Relaxed structures: P-3m1 Nd2O3(0001) on C2/c BiVO4(110)

5 cells of Nd2O3(0001) on 2 of BiVO4(110), with [1-100] along [1-10]; the film is strained by +3.5% and −2.3% in the plane and −0.6% along its normal. The learned potential PET-MAD placed the film on the substrate, for up to three pairs of terminations. DFT then relaxed up to 6 Å on each side of the interface, with the rest of the substrate held and the rest of the film rigid, and the same atoms of each slab alone.

The interface (16 Bi, 40 Nd, 124 O and 16 V atoms), relaxed in r2SCAN+rVV10:
196
Lattice="-2.5544 6.323 0 -7.6664 -6.323 0 0 0 56" pbc="T T F"
O -4.667 -2.325 7.03
O -2.111 3.998 7.03
Bi -6.342 -4.201 7.264
Bi -3.786 2.122 7.264
O -8.31 -0.037 7.443
O -3.2 -0.037 7.443
O -5.653 1.022 7.907
O -0.542 1.022 7.907
V -8.828 -1.511 8.107
V -3.718 -1.511 8.107
O -7.395 -2.547 8.401
O -4.839 3.776 8.401
O -5.26 -4.105 9.115
O -2.704 2.218 9.115
V -6.404 1.169 9.406
V -1.294 1.169 9.406
O -9.644 -1.286 9.645
O -4.534 -1.286 9.645
O -7.072 -0.229 10.173
O -1.962 -0.229 10.173
O -7.771 -4.564 10.441
O -5.215 1.76 10.441
Bi -6.339 -2.432 10.501
Bi -3.783 3.891 10.501
Bi -8.916 0.146 11.751
Bi -3.806 0.146 11.751
O -5.08 -4.097 11.866
O -2.524 2.226 11.866
O -8.228 -2.155 12.094
O -3.117 -2.155 12.094
O -5.672 -1.178 12.527
O -3.116 5.145 12.527
V -6.385 2.811 12.883
V -1.274 2.811 12.883
O -7.664 -4.643 13.174
O -5.108 1.68 13.174
O -7.663 0.281 13.771
O -2.552 0.281 13.771
V -6.386 -0.85 14.062
V -1.275 -0.85 14.062
O -4.543 -3.183 14.418
O -1.988 3.14 14.418
O -7.099 -2.207 14.851
O -4.543 4.116 14.851
O -5.109 -0.305 15.094
O -2.553 6.018 15.094
Bi -6.386 -4.543 15.225
Bi -3.83 1.78 15.225
Bi -8.941 -1.89 16.399
Bi -3.831 -1.89 16.399
O -7.663 0.195 16.531
O -2.553 0.195 16.531
O -8.229 -4.226 16.774
O -5.673 2.097 16.774
O -5.674 -3.249 17.206
O -3.118 3.074 17.206
V -6.386 0.74 17.563
V -1.276 0.74 17.563
O -5.109 -0.391 17.854
O -2.553 5.932 17.854
O -7.664 -1.79 18.451
O -2.554 -1.79 18.451
V -6.387 -2.921 18.741
V -3.831 3.402 18.741
O -7.099 1.069 19.098
O -1.989 1.069 19.098
O -7.069 -4.281 19.537
O -4.522 2.116 19.615
O -2.448 3.92 19.672
O -5.192 -2.303 19.79
Bi -8.957 -0.379 19.885
Bi -3.987 -0.305 19.976
Bi -1.342 2.214 20.948
Bi -6.52 2.353 21.215
O -0.526 -0.066 21.324
O -2.893 -1.762 21.387
O -5.711 0.048 21.506
O -7.86 -1.777 21.557
O -2.971 0.996 21.945
O -2.954 3.598 22.158
V -3.941 4.979 22.16
V -6.462 -1.238 22.426
O -8.211 1.134 22.384
O -5.349 -2.509 22.549
O -5.282 2.424 23.072
V -3.767 1.628 23.389
O -1.509 -1.053 23.814
V -6.257 -4.707 23.916
O -7.743 -3.827 23.907
O -6.966 -0.962 24.045
Bi -9.136 -2.017 24.076
O -4.239 0.289 24.255
Bi -3.758 -2.145 24.539
O -2.821 2.417 24.609
O -9.275 0.301 24.915
O -5.18 -3.891 24.999
O -5.199 3.028 26.061
O -8.913 -2.268 26.168
O -4.885 -1.302 26.277
Nd -7.977 -4.481 26.59
Nd -3.968 0.921 26.645
Nd -7.201 -0.68 26.726
O -1.795 0.218 26.807
Nd -3.521 4.415 27.084
Nd -4.562 -3.355 27.466
O -8.552 1.133 27.511
O -6.841 -2.487 28.145
O -5.823 0.818 28.145
O -2.989 2.428 28.322
O -3.051 -1.972 28.684
O -2.413 5.496 28.821
Nd -8.72 0.909 29.916
Nd -5.498 -1.411 30.006
Nd -1.918 -0.304 30.002
Nd -4.941 2.337 29.994
Nd -1.484 3.64 29.97
O -4.726 -3.589 30.327
O -8.247 -4.773 30.543
O -7.664 -0.987 30.636
O -4.105 0.263 30.647
O -3.615 4.019 30.77
O -5.547 -1.514 32.394
O -1.969 -0.25 32.394
O -8.613 1.015 32.394
O -5.035 2.279 32.394
O -1.458 3.544 32.394
Nd -8.239 -4.829 33.023
Nd -4.662 -3.565 33.023
Nd -7.728 -1.036 33.023
Nd -4.15 0.229 33.023
Nd -3.639 4.023 33.023
O -6.896 -3.179 34.493
O -3.318 -1.914 34.493
O -6.384 0.615 34.493
O -2.807 1.88 34.493
O -2.295 5.674 34.493
Nd -5.551 -1.528 35.962
Nd -1.973 -0.263 35.962
Nd -8.617 1.002 35.962
Nd -5.039 2.266 35.962
Nd -1.462 3.531 35.962
O -8.245 -4.843 36.593
O -4.667 -3.579 36.593
O -7.733 -1.049 36.593
O -4.156 0.215 36.593
O -3.644 4.009 36.593
O -5.547 -1.514 38.342
O -1.969 -0.25 38.342
O -8.613 1.015 38.342
O -5.035 2.279 38.342
O -1.458 3.544 38.342
Nd -8.239 -4.829 38.971
Nd -4.662 -3.565 38.971
Nd -7.728 -1.036 38.971
Nd -4.15 0.229 38.971
Nd -3.639 4.023 38.971
O -6.896 -3.179 40.441
O -3.318 -1.914 40.441
O -6.384 0.615 40.441
O -2.807 1.88 40.441
O -2.295 5.674 40.441
Nd -5.551 -1.528 41.91
Nd -1.973 -0.263 41.91
Nd -8.617 1.002 41.91
Nd -5.039 2.266 41.91
Nd -1.462 3.531 41.91
O -8.245 -4.843 42.541
O -4.667 -3.579 42.541
O -7.733 -1.049 42.541
O -4.156 0.215 42.541
O -3.644 4.009 42.541
O -5.561 -1.541 44.354
O -1.983 -0.277 44.354
O -8.627 0.988 44.354
O -5.049 2.253 44.354
O -1.472 3.517 44.354
Nd -8.255 -4.857 45.038
Nd -4.678 -3.593 45.038
Nd -7.744 -1.064 45.038
Nd -4.166 0.201 45.038
Nd -3.655 3.995 45.038
O -6.925 -3.236 46.565
O -3.347 -1.972 46.565
O -6.413 0.558 46.565
O -2.836 1.822 46.565
O -2.324 5.616 46.565
Nd -5.619 -1.66 48.135
Nd -2.041 -0.396 48.135
Nd -8.684 0.869 48.135
Nd -5.107 2.134 48.135
Nd -1.53 3.398 48.135
O -4.738 -3.717 48.793
O -7.804 -1.188 48.793
O -4.226 0.077 48.793
O -0.649 1.341 48.793
O -3.715 3.871 48.793

The strained slab of P-3m1 Nd2O3(0001) alone (40 Nd and 60 O atoms), relaxed in r2SCAN+rVV10:
100
Lattice="-2.5544 6.323 0 -7.6664 -6.323 0 0 0 35.84" pbc="T T F"
O -9.054 -2.587 6.87
O -5.477 -1.322 6.87
O -1.899 -0.057 6.87
O -8.543 1.207 6.87
O -4.965 2.472 6.87
Nd -8.171 -4.636 7.489
Nd -4.594 -3.371 7.489
Nd -7.66 -0.842 7.489
Nd -4.082 0.423 7.489
Nd -3.571 4.216 7.489
O -6.867 -3.075 8.996
O -3.289 -1.811 8.996
O -9.933 -0.546 8.996
O -6.355 0.719 8.996
O -2.778 1.983 8.996
Nd -5.543 -1.458 10.464
Nd -1.966 -0.193 10.464
Nd -8.609 1.071 10.464
Nd -5.032 2.336 10.464
Nd -1.454 3.6 10.464
O -8.238 -4.777 11.096
O -4.66 -3.512 11.096
O -7.726 -0.983 11.096
O -4.149 0.282 11.096
O -3.637 4.075 11.096
O -5.56 -1.485 12.848
O -1.983 -0.221 12.848
O -8.626 1.044 12.848
O -5.049 2.308 12.848
O -1.471 3.573 12.848
Nd -8.252 -4.8 13.476
Nd -4.675 -3.536 13.476
Nd -7.741 -1.007 13.476
Nd -4.164 0.258 13.476
Nd -3.652 4.052 13.476
O -6.909 -3.15 14.946
O -3.332 -1.885 14.946
O -6.397 0.644 14.946
O -2.82 1.909 14.946
O -2.309 5.703 14.946
Nd -5.564 -1.499 16.415
Nd -1.987 -0.234 16.415
Nd -8.63 1.031 16.415
Nd -5.053 2.295 16.415
Nd -1.475 3.56 16.415
O -8.258 -4.814 17.046
O -4.68 -3.55 17.046
O -7.746 -1.02 17.046
O -4.169 0.244 17.046
O -3.657 4.038 17.046
O -5.56 -1.485 18.795
O -1.983 -0.221 18.795
O -8.626 1.044 18.795
O -5.049 2.308 18.795
O -1.471 3.573 18.795
Nd -8.252 -4.8 19.424
Nd -4.675 -3.536 19.424
Nd -7.741 -1.007 19.424
Nd -4.164 0.258 19.424
Nd -3.652 4.052 19.424
O -6.909 -3.15 20.894
O -3.332 -1.885 20.894
O -6.397 0.644 20.894
O -2.82 1.909 20.894
O -2.309 5.703 20.894
Nd -5.564 -1.499 22.363
Nd -1.987 -0.234 22.363
Nd -8.63 1.031 22.363
Nd -5.053 2.295 22.363
Nd -1.475 3.56 22.363
O -8.258 -4.814 22.994
O -4.68 -3.55 22.994
O -7.746 -1.02 22.994
O -4.169 0.244 22.994
O -3.657 4.038 22.994
O -5.574 -1.512 24.807
O -1.997 -0.248 24.807
O -8.64 1.017 24.807
O -5.062 2.282 24.807
O -1.485 3.546 24.807
Nd -8.268 -4.829 25.491
Nd -4.691 -3.564 25.491
Nd -7.757 -1.035 25.491
Nd -4.179 0.23 25.491
Nd -3.668 4.024 25.491
O -6.938 -3.207 27.018
O -3.361 -1.943 27.018
O -6.426 0.587 27.018
O -2.849 1.851 27.018
O -2.337 5.645 27.018
Nd -5.632 -1.631 28.589
Nd -2.054 -0.367 28.589
Nd -8.698 0.898 28.589
Nd -5.12 2.163 28.589
Nd -1.543 3.427 28.589
O -4.751 -3.688 29.246
O -7.817 -1.159 29.246
O -4.24 0.106 29.246
O -0.662 1.371 29.246
O -3.728 3.9 29.246
